Relaxed structures: MgAl2S4 on WSi2N4

In the stack, the two sheets are strained by up to about 3% to share a cell.

The stack (Al8Mg4N28S16Si14W7), relaxed in r2SCAN+rVV10:
77
Lattice="7.5092 0 0 -3.7546 6.5032 0 0 0 33.2942" pbc="T T F"
N 1.61 0.309 6.962
N 6.438 1.239 6.962
N 3.756 2.167 6.962
N 1.074 3.096 6.962
N -1.608 4.026 6.962
N 3.219 4.954 6.962
N 0.538 5.884 6.962
Si 3.22 0.619 7.478
Si 0.538 1.548 7.478
Si 5.365 2.478 7.478
Si 2.683 3.406 7.479
Si 0.001 4.335 7.478
Si -2.681 5.264 7.478
Si 2.147 6.194 7.478
N 3.219 0.62 9.209
N 0.538 1.548 9.209
N 5.364 2.477 9.209
N 2.683 3.406 9.21
N 0.001 4.335 9.209
N -2.681 5.264 9.209
N 2.147 6.194 9.209
W 0.001 0 10.482
W 4.828 0.929 10.484
W 2.147 1.858 10.485
W -0.536 2.786 10.483
W 4.292 3.716 10.485
W 1.611 4.645 10.483
W -1.072 5.574 10.482
N 3.22 0.62 11.759
N 0.536 1.548 11.758
N 5.364 2.476 11.759
N 2.683 3.406 11.762
N 0.001 4.335 11.752
N -2.682 5.266 11.756
N 2.148 6.193 11.758
Si 3.221 0.619 13.489
Si 0.536 1.548 13.489
Si 5.365 2.478 13.49
Si 2.682 3.406 13.494
Si 0.001 4.334 13.48
Si -2.681 5.267 13.485
Si 2.147 6.193 13.488
N 1.612 0.311 14.003
N 6.436 1.239 14.008
N 3.756 2.167 14.011
N 1.07 3.096 14.002
N -1.608 4.029 13.991
N 3.221 4.956 14.008
N 0.539 5.879 13.995
S 0.311 0.17 17.344
S 4.065 0.175 17.349
S 2.194 3.424 17.344
S -1.563 3.417 17.352
Al 2.188 1.256 18.267
Al 5.945 1.253 18.27
Al 0.314 4.507 18.267
Al 4.067 4.506 18.268
S 2.181 1.256 20.43
S 5.937 1.254 20.432
S 0.305 4.507 20.429
S 4.06 4.507 20.43
Mg 0.299 0.171 21.807
Mg 4.054 0.171 21.806
Mg -1.578 3.422 21.807
Mg 2.177 3.423 21.807
S 0.305 2.338 23.171
S 4.059 2.338 23.172
S -1.572 5.59 23.171
S 2.182 5.589 23.172
Al 0.311 2.337 25.331
Al 4.065 2.337 25.331
Al -1.567 5.588 25.331
Al 2.188 5.588 25.331
S 0.312 0.169 26.255
S 4.066 0.169 26.255
S -1.566 3.421 26.255
S 2.189 3.421 26.255
